Relaxed structures: Hg0.6875Cd0.3125Te/Zn0.1875Cd0.625Mg0.1875Te on CdTe(001)

Each layer is strained to the substrate's lattice, and an alloy is one quasirandom cell.

Bulk Zn0.1875Cd0.625Mg0.1875Te, strained in its (001) plane (10 Cd, 3 Mg, 16 Te and 3 Zn atoms), relaxed in r2SCAN+rVV10:
32
Lattice="9.232 0 0 0 9.232 0 0 0 12.595" pbc="T T T"
Cd 4.622 4.625 0.797
Zn 9.226 4.634 0.796
Cd 4.625 9.23 0.789
Zn 9.219 9.23 0.787
Te 2.201 0.001 2.262
Te 2.196 4.621 2.295
Te 7.039 4.634 2.317
Te 7.031 9.202 2.295
Cd 2.245 2.293 3.913
Cd 6.995 2.288 3.908
Cd 2.239 6.945 3.917
Mg 6.978 6.929 3.914
Te 4.634 6.929 5.43
Te 4.621 2.31 5.455
Te 0.002 2.213 5.633
Te 9.2 7.004 5.603
Mg 0 4.616 7.072
Cd 4.627 4.626 7.084
Cd 4.625 9.23 7.09
Zn 9.221 9.214 7.092
Te 2.195 -0.001 8.589
Te 7.038 9.204 8.62
Te 2.277 4.619 8.657
Te 6.968 4.64 8.679
Cd 2.237 2.29 10.259
Cd 7.001 2.289 10.251
Cd 2.235 6.946 10.262
Mg 6.983 6.931 10.259
Te 4.621 2.306 11.777
Te 4.636 6.932 11.754
Te 0 2.315 11.996
Te 9.205 6.929 11.967

A superlattice of the two layers (21 Cd, 18 Hg, 4 Mg, 48 Te and 5 Zn atoms), relaxed in r2SCAN:
96
Lattice="9.232 0 0 0 9.232 0 0 0 38.5177" pbc="T T T"
Hg 4.621 4.618 0.806
Cd 4.619 9.227 0.806
Hg 0.003 4.625 0.872
Hg 0.002 9.227 0.863
Te 6.908 0 2.472
Te 2.33 4.619 2.471
Te 6.91 4.616 2.477
Te 2.329 9.228 2.467
Hg 2.32 2.306 4.109
Hg 6.921 2.306 4.116
Hg 2.321 6.925 4.115
Hg 6.92 6.926 4.115
Te 0.006 2.308 5.744
Te 0.005 6.924 5.744
Te 4.619 2.309 5.763
Te 4.621 6.919 5.765
Hg 0.006 0 7.387
Hg 0.008 4.615 7.387
Cd 4.623 4.612 7.398
Hg 4.622 9.231 7.398
Te 6.931 0 9.038
Te 2.319 4.62 9.032
Te 6.925 4.616 9.034
Te 2.313 9.226 9.034
Hg 2.323 2.306 10.67
Cd 6.923 2.31 10.667
Cd 2.321 6.921 10.675
Cd 6.92 6.922 10.671
Te 0.003 2.307 12.288
Te 4.628 2.303 12.324
Te 0.004 6.927 12.286
Te 4.62 6.932 12.322
Hg 0.003 0.002 13.931
Hg 0.005 4.617 13.923
Cd 4.617 0.001 13.975
Hg 4.62 4.616 13.971
Te 2.292 0.005 15.592
Te 6.945 0.004 15.589
Te 2.288 4.614 15.585
Te 6.952 4.617 15.583
Hg 2.241 2.313 17.238
Hg 6.992 2.314 17.232
Hg 2.246 6.922 17.224
Hg 6.989 6.923 17.225
Te 4.62 2.323 18.786
Te 4.617 6.913 18.779
Te 9.228 2.322 18.971
Te 0.001 6.928 18.959
Cd 4.622 0.001 20.369
Zn 9.218 0.007 20.359
Cd 4.62 4.619 20.415
Zn 9.22 4.634 20.377
Te 2.192 0.002 21.844
Te 2.179 4.615 21.889
Te 7.047 4.643 21.913
Te 7.033 9.205 21.87
Cd 2.231 2.287 23.508
Cd 6.996 2.289 23.495
Cd 2.23 6.944 23.505
Mg 6.984 6.944 23.498
Te 4.617 2.307 25.037
Te 4.636 6.926 25.007
Te 9.224 2.216 25.232
Te 9.193 7 25.194
Cd 4.623 4.624 26.668
Mg 9.225 4.618 26.667
Cd 4.619 9.225 26.672
Zn 9.213 9.211 26.682
Te 2.27 4.613 28.241
Te 2.189 9.226 28.172
Te 7.031 9.201 28.205
Te 6.964 4.644 28.269
Cd 2.225 2.282 29.846
Cd 6.999 2.287 29.837
Cd 2.227 6.942 29.848
Mg 6.983 6.937 29.841
Te 4.637 6.942 31.325
Te 4.616 2.291 31.356
Te 9.223 2.306 31.592
Te 9.196 6.928 31.556
Cd 4.62 4.625 32.943
Zn 9.215 4.632 32.983
Cd 4.624 9.224 32.98
Zn 9.215 9.221 32.986
Te 2.207 4.624 34.449
Te 7.016 4.645 34.486
Te 2.2 9.227 34.462
Te 7.026 9.198 34.504
Cd 2.275 2.313 36.082
Cd 6.959 2.311 36.089
Cd 2.271 6.922 36.103
Mg 6.951 6.915 36.106
Te 4.614 2.301 37.674
Te 4.636 6.931 37.658
Te 9.203 6.919 37.734
Te 0.004 2.315 37.756
